Relaxed crystal structures

Ni2PtCuN (P4/mmm), relaxed in r2SCAN:
{"group": "P4/mmm", "cell": {"a": 3.756, "c": 3.874}, "sites": [["Pt", "1a", 0, 0, 0], ["Cu", "1c", 0.5, 0.5, 0], ["Ni", "2e", 0, 0.5, 0.5], ["N", "1d", 0.5, 0.5, 0.5]]}

Ni2BeZn2 (I4/mmm), relaxed in r2SCAN:
{"group": "I4/mmm", "cell": {"a": 2.599, "c": 16.175}, "sites": [["Be", "2a", 0, 0, 0], ["Ni", "4e", 0, 0, 0.4198], ["Zn", "4e", 0, 0, 0.1857]]}

CoNi2ZnN (P4/mmm), relaxed in r2SCAN:
{"group": "P4/mmm", "cell": {"a": 3.753, "c": 3.681}, "sites": [["Zn", "1a", 0, 0, 0], ["Co", "1c", 0.5, 0.5, 0], ["Ni", "2e", 0, 0.5, 0.5], ["N", "1d", 0.5, 0.5, 0.5]]}

Ni2IrZnN (P4/mmm), relaxed in r2SCAN:
{"group": "P4/mmm", "cell": {"a": 3.781, "c": 3.976}, "sites": [["Zn", "1a", 0, 0, 0], ["Ir", "1c", 0.5, 0.5, 0], ["Ni", "2e", 0, 0.5, 0.5], ["N", "1d", 0.5, 0.5, 0.5]]}

Ni2RhCdN (P4/mmm), relaxed in r2SCAN:
{"group": "P4/mmm", "cell": {"a": 3.84, "c": 4.071}, "sites": [["Cd", "1a", 0, 0, 0], ["Rh", "1c", 0.5, 0.5, 0], ["Ni", "2e", 0, 0.5, 0.5], ["N", "1d", 0.5, 0.5, 0.5]]}

Ni2PdAgN (P4/mmm), relaxed in r2SCAN:
{"group": "P4/mmm", "cell": {"a": 3.776, "c": 4.247}, "sites": [["Ag", "1a", 0, 0, 0], ["Pd", "1c", 0.5, 0.5, 0], ["Ni", "2e", 0, 0.5, 0.5], ["N", "1d", 0.5, 0.5, 0.5]]}

Ni3AuN (Pm-3m), relaxed in r2SCAN:
{"group": "Pm-3m", "cell": {"a": 3.8}, "sites": [["Ni", "3c", 0, 0.5, 0.5], ["Au", "1a", 0, 0, 0], ["N", "1b", 0.5, 0.5, 0.5]]}
